Relaxed crystal structures

Hf8C5 (R-3m), relaxed in r2SCAN:
{"group": "R-3m", "cell": {"a": 6.553, "c": 15.976}, "sites": [["Hf", "6c", 0, 0, 0.2444], ["Hf", "18h", 0.1629, 0.8371, 0.0869], ["C", "3a", 0, 0, 0], ["C", "3b", 0, 0, 0.5], ["C", "9d", 0.5, 0, 0.5]]}

Hf4C3 (C2/m), relaxed in r2SCAN:
{"group": "C2/m", "cell": {"a": 12.091, "b": 3.291, "c": 5.611, "beta": 117.39}, "sites": [["Hf", "4i", 0.1307, 0, 0.4595], ["Hf", "4i", 0.3728, 0, 0.0315], ["C", "2a", 0, 0, 0], ["C", "4i", 0.2593, 0, 0.2639]]}

Sc3C (R-3m), relaxed in r2SCAN:
{"group": "R-3m", "cell": {"a": 3.321, "c": 25.114}, "sites": [["Sc", "3a", 0, 0, 0], ["Sc", "6c", 0, 0, 0.2155], ["C", "3b", 0, 0, 0.5]]}

Nb3C (Pmmn), relaxed in r2SCAN:
{"group": "Pmmn", "origin": 2, "cell": {"a": 4.621, "b": 8.737, "c": 3.03}, "sites": [["Nb", "2a", 0.25, 0.25, 0.0508], ["Nb", "4e", 0.25, 0.5782, 0.3921], ["C", "2b", 0.25, 0.75, 0.8871]]}

Nb3C (P6322), relaxed in r2SCAN:
{"group": "P6_322", "cell": {"a": 5.322, "c": 5.037}, "sites": [["Nb", "6g", 0.3369, 0, 0], ["C", "2c", "1/3", "2/3", 0.25]]}

Sc3C (C2/m), relaxed in r2SCAN:
{"group": "C2/m", "cell": {"a": 5.762, "b": 9.966, "c": 5.799, "beta": 109.77}, "sites": [["Sc", "4i", 0.2308, 0, 0.2433], ["Sc", "8j", 0.2506, 0.3265, 0.2323], ["C", "4g", 0, 0.1656, 0]]}

Nb3C (C2221), no spin, relaxed in r2SCAN:
{"group": "C222_1", "cell": {"a": 5.082, "b": 9.568, "c": 5.072}, "sites": [["Nb", "4a", 0.2077, 0, 0], ["Nb", "8c", 0.2003, 0.329, 0.9669], ["C", "4b", 0, 0.8456, 0.25]]}
